Relaxed structures from a DFT study of Al on Te's site in free-standing monolayer 2H-MoTe2

They can include metastable forms and reference structures, such as a clean host or a free molecule. Learned potentials proposed many of the starting structures, and made any amorphous part.

A slab (AlMo36Te71, charge +2, net moment 1 μB), relaxed in r2SCAN+rVV10:
108
Lattice="21.2375 0 0 -10.6187 18.3922 0 0 0 20" pbc="T T F"
Te 3.587 2.026 8.118
Te 17.626 2.042 8.138
Te -1.801 5.174 8.139
Te -8.809 17.343 8.118
Te 10.615 2.044 8.245
Te 14.133 2.048 8.228
Te 7.091 2.054 8.233
Te 1.788 5.08 8.228
Te 8.846 5.117 8.241
Te 12.372 5.12 8.239
Te 15.91 5.121 8.233
Te -3.555 8.196 8.228
Te 0.009 8.164 8.248
Te 3.547 8.164 8.243
Te 14.143 8.186 8.238
Te -5.31 11.246 8.245
Te -1.764 11.238 8.232
Te 12.381 11.241 8.242
Te -7.081 14.293 8.235
Te -3.527 14.3 8.225
Te 0.012 14.3 8.247
Te 7.093 14.307 8.244
Te -1.757 17.365 8.225
Te 1.776 17.369 8.233
Te 8.888 17.373 8.232
Te -0.019 2.057 8.29
Te 5.309 5.098 8.261
Te 7.076 8.177 8.263
Te 10.611 8.181 8.252
Te 1.781 11.232 8.251
Te 5.32 11.236 8.263
Te 8.847 11.244 8.263
Te 3.554 14.302 8.251
Te 10.63 14.314 8.261
Te -5.304 17.37 8.259
Te 5.327 17.372 8.251
Mo 19.302 3.162 9.939
Mo 7.111 0.017 10.026
Mo 14.157 0.009 10.03
Mo 3.452 0.052 9.993
Mo 17.73 0.069 10.011
Mo 1.915 2.953 9.975
Mo 5.272 3.015 10.031
Mo 8.846 3.077 10.041
Mo 12.382 3.077 10.037
Mo 15.923 3.055 10.012
Mo -3.531 6.142 10.012
Mo -0.041 6.076 10.009
Mo 3.532 6.125 10.042
Mo 10.607 6.134 10.047
Mo 14.143 6.142 10.033
Mo -1.776 9.195 10.029
Mo 1.788 9.18 10.045
Mo 12.382 9.207 10.047
Mo 15.916 9.199 10.037
Mo -0.001 12.249 10.04
Mo -3.528 12.269 10.035
Mo 14.148 12.26 10.041
Mo -5.306 15.294 10.026
Mo -1.771 15.328 10.032
Mo 1.782 15.336 10.04
Mo 5.333 15.321 10.045
Mo 8.853 15.338 10.043
Mo -8.824 15.389 10.032
Mo -10.444 18.33 9.978
Mo 0.002 18.38 10.035
Mo 7.085 6.124 10.052
Mo 5.297 9.186 10.06
Mo 8.851 9.197 10.058
Mo 3.549 12.258 10.052
Mo 7.084 12.279 10.06
Mo 10.629 12.263 10.052
Al -0.144 2.138 11.307
Te 7.079 2.041 11.831
Te 10.619 2.04 11.83
Te 14.159 2.052 11.826
Te 17.696 2.069 11.836
Te 1.738 5.015 11.784
Te -1.788 5.1 11.836
Te 5.302 5.083 11.828
Te 12.385 5.114 11.84
Te 15.926 5.113 11.804
Te -0.004 8.138 11.808
Te -3.544 8.172 11.825
Te 14.154 8.178 11.84
Te -5.305 11.244 11.831
Te -1.769 11.23 11.837
Te 1.77 11.23 11.841
Te -7.076 14.309 11.83
Te -3.533 14.306 11.836
Te 0.005 14.304 11.828
Te 3.55 14.312 11.842
Te 10.639 14.327 11.829
Te -5.329 17.384 11.771
Te -1.765 17.366 11.836
Te 1.78 17.377 11.837
Te 5.342 17.396 11.807
Te 8.919 17.446 11.783
Te 3.531 1.994 11.879
Te 8.849 5.106 11.853
Te 3.53 8.15 11.86
Te 7.076 8.169 11.853
Te 10.62 8.175 11.851
Te 5.313 11.239 11.854
Te 8.853 11.247 11.853
Te 12.392 11.244 11.853
Te 7.097 14.328 11.86
Te -8.808 17.407 11.882

A slab (AlMo36Te71, charge +2, net moment 1 μB), relaxed in r2SCAN+rVV10:
108
Lattice="21.2375 0 0 -10.6187 18.3922 0 0 0 20" pbc="T T F"
Te 3.589 2.018 8.117
Te 17.624 2.037 8.137
Te -1.803 5.172 8.138
Te -8.805 17.337 8.118
Te 7.093 2.048 8.234
Te 10.615 2.039 8.244
Te 14.132 2.044 8.227
Te 1.788 5.074 8.23
Te 8.846 5.112 8.241
Te 12.372 5.115 8.239
Te 15.909 5.117 8.233
Te -3.555 8.193 8.229
Te 3.547 8.16 8.244
Te 14.142 8.182 8.239
Te -5.309 11.241 8.246
Te -1.764 11.233 8.234
Te 12.382 11.237 8.243
Te -7.079 14.287 8.235
Te -3.526 14.294 8.226
Te 0.013 14.295 8.247
Te 7.093 14.302 8.244
Te -1.756 17.359 8.225
Te 1.776 17.364 8.232
Te 8.887 17.368 8.231
Te -0.02 2.053 8.298
Te 5.309 5.092 8.261
Te 0.009 8.157 8.25
Te 7.076 8.172 8.263
Te 10.611 8.176 8.252
Te 1.781 11.227 8.252
Te 5.32 11.231 8.263
Te 8.848 11.24 8.263
Te 3.554 14.297 8.251
Te 10.631 14.31 8.262
Te -5.302 17.363 8.259
Te 5.326 17.367 8.25
Mo 19.295 3.162 9.94
Mo 3.455 0.046 9.995
Mo 7.112 0.012 10.027
Mo 14.156 0.005 10.03
Mo 17.729 0.064 10.01
Mo 1.921 2.947 9.977
Mo 5.272 3.01 10.031
Mo 8.848 3.073 10.04
Mo 12.382 3.073 10.037
Mo 15.921 3.05 10.012
Mo -3.532 6.139 10.012
Mo -0.043 6.068 10.011
Mo 3.533 6.12 10.042
Mo 10.608 6.13 10.047
Mo 14.142 6.138 10.033
Mo -1.777 9.191 10.031
Mo 1.788 9.176 10.046
Mo 12.381 9.202 10.048
Mo 15.915 9.194 10.038
Mo 0 12.245 10.041
Mo -3.527 12.263 10.036
Mo 14.149 12.255 10.042
Mo -5.305 15.288 10.028
Mo -1.769 15.323 10.033
Mo 1.782 15.331 10.041
Mo 5.333 15.316 10.045
Mo 8.853 15.334 10.044
Mo -8.821 15.384 10.033
Mo -10.443 18.318 9.978
Mo 0.003 18.376 10.035
Mo 7.085 6.119 10.052
Mo 5.298 9.181 10.06
Mo 8.852 9.192 10.058
Mo 3.549 12.253 10.053
Mo 7.084 12.275 10.061
Mo 10.629 12.258 10.053
Al -0.15 2.132 11.297
Te 7.081 2.036 11.831
Te 10.62 2.035 11.83
Te 14.158 2.047 11.826
Te 17.694 2.064 11.837
Te 1.74 5.009 11.784
Te -1.791 5.097 11.838
Te 5.302 5.077 11.828
Te 12.385 5.109 11.84
Te 15.925 5.108 11.804
Te -0.004 8.132 11.808
Te -3.545 8.168 11.827
Te 14.153 8.173 11.841
Te -5.304 11.239 11.832
Te -1.768 11.225 11.838
Te 1.771 11.225 11.842
Te -7.074 14.304 11.832
Te -3.531 14.301 11.838
Te 0.006 14.299 11.829
Te 3.55 14.307 11.842
Te 10.64 14.324 11.829
Te -5.327 17.378 11.772
Te -1.764 17.361 11.836
Te 1.781 17.372 11.838
Te 5.341 17.391 11.807
Te 8.918 17.443 11.784
Te 3.534 1.988 11.882
Te 8.849 5.102 11.853
Te 3.53 8.145 11.86
Te 7.076 8.164 11.853
Te 10.62 8.171 11.852
Te 5.313 11.235 11.854
Te 8.853 11.243 11.854
Te 12.392 11.239 11.854
Te 7.097 14.324 11.861
Te -8.806 17.401 11.883

A slab (AlMo36Te71, charge +1), relaxed in r2SCAN+rVV10:
108
Lattice="21.2375 0 0 -10.6187 18.3922 0 0 0 20" pbc="T T F"
Te -1.777 5.163 8.123
Te 1.778 5.161 8.125
Te -8.803 17.307 8.135
Te 8.805 17.308 8.136
Te 3.522 2.078 8.229
Te 7.076 2.057 8.249
Te 14.161 2.057 8.249
Te 17.715 2.078 8.226
Te -3.553 8.184 8.234
Te 3.552 8.182 8.236
Te 7.085 8.169 8.246
Te 14.152 8.169 8.246
Te -5.307 11.236 8.249
Te 5.307 11.235 8.25
Te 8.847 11.221 8.238
Te 12.39 11.222 8.238
Te -1.771 11.255 8.229
Te 1.772 11.254 8.229
Te -7.067 14.28 8.225
Te -3.537 14.313 8.235
Te 3.538 14.313 8.235
Te 7.068 14.28 8.225
Te 10.619 14.281 8.236
Te -0.001 2.015 8.304
Te 10.619 2.054 8.272
Te 5.3 5.113 8.266
Te 8.847 5.108 8.263
Te 12.39 5.108 8.262
Te 15.938 5.113 8.267
Te -0.001 8.181 8.261
Te 10.618 8.163 8.258
Te 0.001 14.319 8.252
Te -5.316 17.384 8.255
Te -1.772 17.386 8.251
Te 1.773 17.386 8.251
Te 5.318 17.385 8.258
Mo 10.62 18.179 9.934
Mo 3.467 0 10.01
Mo 7.076 0.024 10.046
Mo 14.161 0.024 10.046
Mo 17.774 0.004 10.01
Mo 5.297 3.058 10.044
Mo 15.942 3.056 10.044
Mo -1.752 3.247 9.978
Mo 1.748 3.246 9.979
Mo -0.001 6.034 9.995
Mo -3.48 6.132 10.032
Mo 3.482 6.129 10.033
Mo -1.797 9.216 10.027
Mo 1.796 9.215 10.028
Mo 5.316 9.185 10.042
Mo 8.846 9.192 10.048
Mo 12.391 9.192 10.048
Mo 15.922 9.185 10.041
Mo 10.619 12.237 10.031
Mo -3.531 12.273 10.035
Mo 0 12.258 10.033
Mo 3.532 12.272 10.036
Mo 7.087 12.255 10.037
Mo 14.151 12.254 10.036
Mo -8.831 15.329 10.009
Mo -5.317 15.316 10.029
Mo -1.781 15.339 10.041
Mo 1.782 15.339 10.042
Mo 5.319 15.315 10.03
Mo 8.831 15.329 10.009
Mo 10.62 0.001 10.054
Mo 8.834 3.07 10.062
Mo 12.404 3.071 10.062
Mo 7.077 6.14 10.054
Mo 10.619 6.126 10.06
Mo 14.159 6.14 10.053
Al -0.003 1.857 11.282
Te 10.619 2.046 11.849
Te 3.441 2.066 11.787
Te 17.796 2.067 11.79
Te 5.284 5.114 11.826
Te 15.954 5.115 11.824
Te -3.536 8.18 11.831
Te -0.001 8.153 11.772
Te 3.535 8.179 11.832
Te 10.619 8.174 11.847
Te -5.307 11.242 11.826
Te -1.769 11.248 11.834
Te 1.769 11.247 11.835
Te 5.307 11.242 11.827
Te 8.85 11.237 11.84
Te 12.388 11.237 11.84
Te -7.085 14.302 11.825
Te -3.547 14.314 11.836
Te 0.001 14.31 11.825
Te 3.548 14.314 11.836
Te 7.086 14.302 11.827
Te 10.619 14.301 11.795
Te -8.865 17.356 11.833
Te -5.346 17.385 11.801
Te -1.78 17.377 11.844
Te 1.781 17.377 11.845
Te 5.348 17.386 11.8
Te 8.868 17.356 11.833
Te 7.055 2.049 11.858
Te 14.183 2.049 11.858
Te -1.724 5.131 11.876
Te 1.723 5.129 11.877
Te 8.841 5.112 11.856
Te 12.396 5.112 11.857
Te 7.078 8.177 11.851
Te 14.159 8.177 11.851

A slab (AlMo36Te71, charge +1), relaxed in r2SCAN+rVV10:
108
Lattice="21.2375 0 0 -10.6187 18.3922 0 0 0 20" pbc="T T F"
Te -1.778 5.159 8.124
Te 1.776 5.161 8.124
Te -8.807 17.307 8.137
Te 8.803 17.307 8.137
Te 3.518 2.077 8.229
Te 7.073 2.055 8.249
Te 14.161 2.055 8.248
Te 17.715 2.076 8.229
Te -3.554 8.181 8.234
Te 3.551 8.182 8.234
Te 7.084 8.167 8.245
Te 14.151 8.167 8.245
Te -5.309 11.234 8.249
Te 5.306 11.234 8.249
Te 8.846 11.22 8.238
Te 12.388 11.22 8.238
Te -1.773 11.253 8.228
Te 1.77 11.254 8.228
Te -7.07 14.279 8.226
Te -3.539 14.312 8.235
Te 3.536 14.312 8.235
Te 7.067 14.279 8.226
Te 10.617 14.28 8.236
Te -0.002 2.015 8.298
Te 10.617 2.052 8.271
Te 5.298 5.112 8.266
Te 8.846 5.106 8.262
Te 12.389 5.106 8.262
Te 15.937 5.112 8.266
Te -0.002 8.18 8.26
Te 10.617 8.161 8.258
Te -0.002 14.317 8.252
Te -5.319 17.383 8.256
Te -1.774 17.384 8.251
Te 1.771 17.384 8.251
Te 5.315 17.383 8.256
Mo 10.616 18.184 9.935
Mo 3.464 0 10.01
Mo 7.074 0.022 10.045
Mo 14.161 0.022 10.046
Mo 17.77 -0.001 10.01
Mo 5.293 3.057 10.044
Mo 15.941 3.056 10.044
Mo -1.746 3.243 9.979
Mo 1.742 3.246 9.978
Mo -0.001 6.032 9.994
Mo -3.481 6.128 10.032
Mo 3.479 6.129 10.032
Mo -1.799 9.214 10.027
Mo 1.795 9.214 10.026
Mo 5.314 9.183 10.041
Mo 8.844 9.19 10.047
Mo 12.39 9.19 10.047
Mo 15.92 9.182 10.041
Mo 10.617 12.236 10.031
Mo -3.533 12.271 10.035
Mo -0.002 12.256 10.032
Mo 3.53 12.271 10.035
Mo 7.085 12.253 10.036
Mo 14.149 12.253 10.036
Mo -8.834 15.327 10.01
Mo -5.319 15.314 10.029
Mo -1.783 15.337 10.041
Mo 1.78 15.337 10.041
Mo 5.316 15.314 10.03
Mo 8.831 15.327 10.01
Mo 10.617 -0.001 10.053
Mo 8.832 3.068 10.061
Mo 12.402 3.068 10.061
Mo 7.076 6.139 10.052
Mo 10.617 6.123 10.059
Mo 14.159 6.139 10.053
Al 0.002 1.857 11.291
Te 10.617 2.045 11.848
Te 3.437 2.066 11.787
Te 17.796 2.065 11.788
Te 5.282 5.114 11.825
Te 15.953 5.113 11.825
Te -3.537 8.177 11.831
Te -0.001 8.152 11.771
Te 3.534 8.178 11.831
Te 10.617 8.172 11.846
Te -5.308 11.24 11.826
Te -1.77 11.246 11.834
Te 1.767 11.246 11.834
Te 5.305 11.24 11.826
Te 8.848 11.235 11.84
Te 12.386 11.235 11.84
Te -7.087 14.301 11.826
Te -3.55 14.312 11.835
Te -0.002 14.308 11.824
Te 3.546 14.312 11.836
Te 7.084 14.301 11.826
Te 10.617 14.298 11.797
Te -8.869 17.355 11.832
Te -5.348 17.384 11.801
Te -1.782 17.376 11.843
Te 1.779 17.376 11.843
Te 5.345 17.383 11.802
Te 8.865 17.355 11.833
Te 7.052 2.048 11.857
Te 14.182 2.048 11.857
Te -1.724 5.128 11.876
Te 1.722 5.131 11.876
Te 8.84 5.11 11.855
Te 12.395 5.11 11.855
Te 7.077 8.176 11.85
Te 14.158 8.175 11.851

A slab (AlMo36Te71, charge +1, net moment 2 μB), relaxed in r2SCAN+rVV10:
108
Lattice="21.2375 0 0 -10.6187 18.3922 0 0 0 20" pbc="T T F"
Te 3.581 2.046 8.157
Te 17.658 2.045 8.157
Te 7.093 2.051 8.232
Te 14.145 2.051 8.232
Te -1.79 5.144 8.158
Te 1.792 5.145 8.158
Te 5.315 5.112 8.249
Te 8.854 5.114 8.242
Te 12.384 5.114 8.242
Te -3.551 8.184 8.233
Te 3.552 8.184 8.232
Te 7.086 8.178 8.243
Te 14.153 8.177 8.243
Te -1.771 11.241 8.235
Te 1.771 11.241 8.235
Te 8.851 11.235 8.243
Te 12.388 11.235 8.243
Te -7.077 14.291 8.232
Te -3.539 14.304 8.235
Te 0 14.306 8.249
Te 3.539 14.304 8.235
Te 7.078 14.291 8.232
Te -8.829 17.337 8.157
Te 8.829 17.336 8.157
Te -1.768 17.372 8.235
Te 1.768 17.372 8.235
Te 0.001 2.044 8.284
Te 10.619 2.047 8.252
Te 15.925 5.112 8.251
Te 0 8.169 8.254
Te 10.62 8.176 8.251
Te -5.311 11.24 8.252
Te 5.312 11.24 8.252
Te 10.619 14.303 8.253
Te -5.315 17.374 8.255
Te 5.315 17.374 8.255
Mo 3.478 0.038 10.003
Mo 7.09 0.016 10.031
Mo 14.147 0.016 10.031
Mo 17.761 0.037 10.003
Mo 5.3 3.044 10.023
Mo 15.939 3.042 10.024
Mo 1.872 3.124 9.953
Mo 8.844 3.075 10.041
Mo 12.395 3.075 10.042
Mo 19.367 3.123 9.954
Mo -3.514 6.135 10.024
Mo 0.001 6.06 10.004
Mo 3.517 6.135 10.023
Mo 7.089 6.137 10.039
Mo 10.619 6.131 10.045
Mo 14.149 6.137 10.04
Mo -1.788 9.198 10.031
Mo 1.788 9.198 10.031
Mo 5.314 9.188 10.041
Mo 8.848 9.198 10.045
Mo 12.391 9.198 10.045
Mo 15.924 9.188 10.042
Mo -3.532 12.266 10.038
Mo 0 12.251 10.036
Mo 3.533 12.266 10.038
Mo 7.09 12.264 10.042
Mo 10.619 12.251 10.04
Mo 14.149 12.264 10.042
Mo -8.831 15.349 10.024
Mo -5.317 15.31 10.031
Mo -1.779 15.333 10.036
Mo 1.78 15.333 10.036
Mo 5.318 15.309 10.031
Mo 8.831 15.35 10.024
Mo 10.618 18.276 9.953
Mo 0 18.385 10.038
Al 0.002 2.045 11.309
Te 3.512 2.045 11.825
Te 7.073 2.048 11.833
Te 10.619 2.044 11.829
Te 14.165 2.047 11.834
Te 17.727 2.044 11.826
Te -1.755 5.085 11.825
Te 1.757 5.085 11.824
Te 5.303 5.106 11.81
Te 8.849 5.112 11.843
Te 12.389 5.112 11.843
Te 15.936 5.105 11.81
Te 0 8.142 11.791
Te -3.538 8.168 11.834
Te 3.54 8.168 11.833
Te 7.081 8.174 11.843
Te 10.619 8.176 11.84
Te 14.158 8.174 11.843
Te -5.308 11.241 11.83
Te -1.768 11.235 11.835
Te 1.769 11.235 11.835
Te 5.309 11.241 11.83
Te 8.851 11.24 11.843
Te 12.387 11.241 11.843
Te -7.084 14.31 11.835
Te -3.543 14.309 11.835
Te 0 14.306 11.823
Te 3.543 14.309 11.835
Te 7.085 14.31 11.835
Te 10.619 14.316 11.808
Te -8.863 17.397 11.825
Te -5.338 17.388 11.79
Te -1.774 17.373 11.835
Te 1.775 17.373 11.835
Te 5.338 17.387 11.789
Te 8.863 17.397 11.826

A slab (AlMo36Te71, net moment 1 μB), relaxed in r2SCAN+rVV10:
108
Lattice="21.2375 0 0 -10.6187 18.3922 0 0 0 20" pbc="T T F"
Te -1.789 5.186 8.14
Te -8.792 17.312 8.139
Te 3.567 2.034 8.181
Te 7.089 2.044 8.245
Te 14.143 2.048 8.244
Te 17.663 2.055 8.178
Te 1.774 5.145 8.173
Te -3.553 8.201 8.234
Te 3.545 8.185 8.244
Te -1.765 11.253 8.241
Te 1.776 11.25 8.249
Te -7.062 14.28 8.232
Te -3.526 14.304 8.242
Te 7.073 14.288 8.241
Te 8.834 17.328 8.17
Te -0.015 2.032 8.333
Te 10.617 2.046 8.277
Te 5.293 5.1 8.283
Te 8.842 5.107 8.262
Te 12.38 5.109 8.258
Te 15.926 5.114 8.27
Te 0.001 8.187 8.264
Te 7.075 8.169 8.261
Te 10.611 8.169 8.275
Te 14.15 8.175 8.252
Te -5.306 11.241 8.262
Te 5.309 11.237 8.275
Te 8.844 11.23 8.256
Te 12.386 11.23 8.251
Te 0.009 14.312 8.267
Te 3.544 14.31 8.252
Te 10.621 14.298 8.267
Te -5.299 17.367 8.265
Te -1.759 17.373 8.251
Te 1.776 17.375 8.253
Te 5.327 17.382 8.279
Mo 3.482 0 10.009
Mo 7.1 0.014 10.046
Mo 14.15 0.022 10.049
Mo 17.774 0.041 10.019
Mo 5.298 3.014 10.04
Mo 15.929 3.032 10.034
Mo 1.861 3.133 9.965
Mo 19.344 3.21 9.961
Mo -0.026 6.082 10.008
Mo 3.487 6.148 10.039
Mo -3.503 6.16 10.025
Mo -1.793 9.217 10.037
Mo 1.792 9.21 10.044
Mo 15.923 9.189 10.047
Mo 10.618 12.24 10.048
Mo -3.524 12.272 10.046
Mo 0.003 12.255 10.049
Mo 14.15 12.26 10.047
Mo -8.806 15.34 10.023
Mo -5.305 15.298 10.037
Mo -1.775 15.335 10.049
Mo 5.323 15.309 10.048
Mo 8.819 15.342 10.03
Mo 10.67 18.199 9.956
Mo 8.832 3.069 10.061
Mo 12.399 3.073 10.059
Mo 7.081 6.132 10.059
Mo 10.613 6.117 10.062
Mo 14.142 6.141 10.051
Mo 5.304 9.181 10.059
Mo 8.834 9.197 10.061
Mo 12.393 9.198 10.056
Mo 3.531 12.274 10.055
Mo 7.09 12.266 10.057
Mo 1.788 15.338 10.054
Mo 0.006 18.38 10.057
Al -0.113 1.96 11.234
Te 3.484 2.025 11.822
Te 10.618 2.043 11.843
Te 17.745 2.069 11.831
Te 1.724 5.08 11.829
Te 5.277 5.092 11.813
Te 15.946 5.11 11.804
Te -3.539 8.181 11.84
Te -0.006 8.158 11.794
Te 10.616 8.173 11.846
Te -5.305 11.242 11.832
Te -1.767 11.242 11.846
Te 5.308 11.24 11.841
Te -7.074 14.302 11.84
Te -3.538 14.308 11.846
Te 0.005 14.309 11.835
Te 10.627 14.317 11.801
Te -8.841 17.368 11.847
Te -5.329 17.375 11.795
Te 5.352 17.394 11.799
Te 8.89 17.391 11.834
Te 7.066 2.038 11.856
Te 14.171 2.049 11.855
Te -1.761 5.12 11.85
Te 8.838 5.106 11.861
Te 12.39 5.11 11.858
Te 3.528 8.169 11.854
Te 7.071 8.168 11.86
Te 14.159 8.175 11.852
Te 1.77 11.242 11.85
Te 8.85 11.24 11.856
Te 12.389 11.24 11.851
Te 3.55 14.314 11.853
Te 7.089 14.312 11.853
Te -1.77 17.371 11.851
Te 1.783 17.376 11.854

A slab (AlMo36Te71, charge +1), relaxed in HSE06:
108
Lattice="21.0747 0 0 -10.5374 18.2512 0 0 0 20" pbc="T T F"
Te -1.759 5.112 8.131
Te 1.759 5.111 8.131
Te -8.735 17.17 8.136
Te 8.736 17.17 8.137
Te 3.487 2.064 8.237
Te 17.588 2.066 8.236
Te -3.524 8.116 8.237
Te 3.523 8.116 8.238
Te 7.029 8.103 8.248
Te 14.045 8.103 8.248
Te 8.779 11.133 8.241
Te 12.295 11.133 8.241
Te -1.758 11.167 8.231
Te 1.758 11.167 8.232
Te -7.011 14.167 8.227
Te -3.51 14.202 8.238
Te 3.511 14.202 8.238
Te 7.011 14.167 8.228
Te 10.537 14.173 8.25
Te 0 1.993 8.291
Te 7.018 2.04 8.253
Te 10.537 2.037 8.281
Te 14.056 2.04 8.254
Te 5.257 5.072 8.275
Te 8.778 5.067 8.267
Te 12.296 5.067 8.267
Te 15.818 5.072 8.275
Te 0 8.117 8.265
Te 10.537 8.098 8.267
Te -5.265 11.146 8.257
Te 5.265 11.146 8.258
Te 0 14.208 8.26
Te -5.281 17.251 8.268
Te -1.76 17.252 8.255
Te 1.76 17.252 8.255
Te 5.282 17.252 8.269
Mo 10.538 18.036 9.928
Mo 3.428 0.006 10.009
Mo 7.023 0.024 10.044
Mo 14.052 0.025 10.044
Mo 17.649 0.008 10.009
Mo 5.251 3.031 10.043
Mo 15.824 3.031 10.044
Mo -1.714 3.218 9.979
Mo 1.713 3.218 9.978
Mo -0.001 5.984 9.991
Mo -3.446 6.082 10.031
Mo 3.446 6.081 10.031
Mo -1.785 9.143 10.024
Mo 1.784 9.143 10.024
Mo 5.273 9.106 10.039
Mo 8.772 9.12 10.045
Mo 12.302 9.12 10.045
Mo 15.802 9.106 10.038
Mo 10.537 12.136 10.029
Mo -3.501 12.178 10.032
Mo 0 12.158 10.03
Mo 3.501 12.178 10.033
Mo 7.034 12.16 10.033
Mo 14.04 12.16 10.033
Mo -8.752 15.211 10.007
Mo -5.277 15.191 10.027
Mo -1.771 15.221 10.039
Mo 1.772 15.222 10.039
Mo 5.278 15.192 10.028
Mo 8.752 15.212 10.007
Mo 8.76 3.047 10.059
Mo 12.314 3.047 10.06
Mo 7.022 6.093 10.051
Mo 10.537 6.072 10.057
Mo 14.052 6.094 10.051
Mo 0 18.247 10.052
Al -0.002 1.813 11.312
Te 6.999 2.032 11.85
Te 10.537 2.03 11.835
Te 3.407 2.052 11.78
Te 17.667 2.053 11.782
Te 5.24 5.075 11.814
Te 8.772 5.072 11.847
Te 12.302 5.072 11.847
Te 15.834 5.075 11.814
Te -3.506 8.114 11.823
Te 0 8.09 11.759
Te 3.506 8.113 11.823
Te 7.022 8.112 11.843
Te 10.537 8.11 11.832
Te 14.052 8.113 11.843
Te 8.782 11.148 11.831
Te 12.293 11.148 11.831
Te -5.265 11.152 11.812
Te -1.755 11.159 11.825
Te 1.755 11.159 11.825
Te 5.265 11.152 11.812
Te -7.028 14.188 11.82
Te -3.52 14.201 11.827
Te 0 14.199 11.812
Te 3.521 14.202 11.828
Te 7.029 14.188 11.82
Te 10.538 14.19 11.778
Te -8.799 17.216 11.827
Te -1.768 17.242 11.835
Te 1.768 17.243 11.836
Te 8.8 17.217 11.827
Te -5.31 17.251 11.787
Te 5.311 17.252 11.786
Te 14.076 2.032 11.85
Te -1.704 5.09 11.869
Te 1.703 5.089 11.869

A slab (AlMo36Te71, charge +1), relaxed in HSE06:
108
Lattice="21.0747 0 0 -10.5374 18.2512 0 0 0 20" pbc="T T F"
Te -0.001 2.026 8.246
Te 3.546 2.034 8.178
Te 7.036 2.035 8.243
Te 14.036 2.034 8.243
Te 17.525 2.031 8.175
Te -1.775 5.095 8.169
Te 1.776 5.09 8.175
Te -3.523 8.116 8.243
Te 3.523 8.114 8.244
Te -1.757 11.152 8.245
Te 1.758 11.152 8.245
Te -7.02 14.181 8.24
Te -3.511 14.192 8.245
Te 3.511 14.191 8.246
Te 7.019 14.181 8.24
Te -8.753 17.205 8.159
Te -1.753 17.238 8.244
Te 1.752 17.237 8.245
Te 8.754 17.204 8.164
Te 10.537 2.032 8.264
Te 5.274 5.074 8.259
Te 8.785 5.076 8.254
Te 12.29 5.076 8.254
Te 15.802 5.075 8.26
Te 0.001 8.101 8.263
Te 7.031 8.114 8.253
Te 10.538 8.114 8.266
Te 14.044 8.114 8.253
Te 12.293 11.15 8.253
Te -5.271 11.151 8.265
Te 5.271 11.15 8.265
Te 8.782 11.15 8.254
Te 0 14.193 8.261
Te 10.538 14.196 8.266
Te -5.268 17.239 8.261
Te 5.266 17.237 8.26
Mo 10.545 18.157 9.934
Mo 3.464 0.045 10.002
Mo 7.037 0.014 10.033
Mo 14.037 0.013 10.034
Mo 17.607 0.039 10.001
Mo 5.258 3.027 10.027
Mo 15.814 3.025 10.026
Mo 1.806 3.081 9.96
Mo 8.773 3.052 10.045
Mo 12.301 3.051 10.045
Mo 19.264 3.092 9.954
Mo 0.003 6.006 10.005
Mo -3.482 6.08 10.027
Mo 3.486 6.077 10.029
Mo 7.032 6.091 10.044
Mo 10.538 6.081 10.049
Mo 14.042 6.092 10.044
Mo -1.774 9.123 10.033
Mo 1.774 9.123 10.034
Mo 5.273 9.112 10.045
Mo 8.777 9.13 10.05
Mo 12.299 9.13 10.049
Mo 15.803 9.112 10.045
Mo -3.504 12.171 10.041
Mo 0 12.152 10.039
Mo 3.504 12.17 10.042
Mo 7.036 12.173 10.045
Mo 10.538 12.158 10.043
Mo 14.038 12.173 10.045
Mo -8.756 15.239 10.024
Mo -5.276 15.193 10.034
Mo -1.767 15.215 10.039
Mo 1.766 15.215 10.039
Mo 5.275 15.193 10.034
Mo 8.757 15.234 10.024
Mo 0 18.243 10.041
Al -0.007 2.013 11.386
Te 3.482 2.032 11.815
Te 7.017 2.031 11.829
Te 10.537 2.028 11.824
Te 14.057 2.03 11.829
Te 17.591 2.032 11.812
Te -1.732 5.037 11.822
Te 1.735 5.035 11.822
Te 5.262 5.066 11.811
Te 8.78 5.072 11.839
Te 12.296 5.072 11.839
Te 15.815 5.067 11.808
Te -3.509 8.1 11.829
Te 0.001 8.074 11.785
Te 3.51 8.099 11.829
Te 7.026 8.111 11.841
Te 10.538 8.114 11.834
Te 14.05 8.111 11.841
Te -1.755 11.145 11.831
Te 1.755 11.145 11.831
Te -5.268 11.153 11.823
Te 5.268 11.153 11.824
Te 8.783 11.157 11.84
Te 12.292 11.157 11.84
Te -7.029 14.204 11.831
Te -3.516 14.198 11.831
Te 0 14.193 11.817
Te 3.515 14.197 11.831
Te 7.029 14.203 11.832
Te 10.538 14.213 11.798
Te -1.761 17.239 11.831
Te 1.76 17.239 11.831
Te -8.792 17.275 11.812
Te -5.293 17.255 11.786
Te 5.291 17.253 11.787
Te 8.794 17.272 11.807
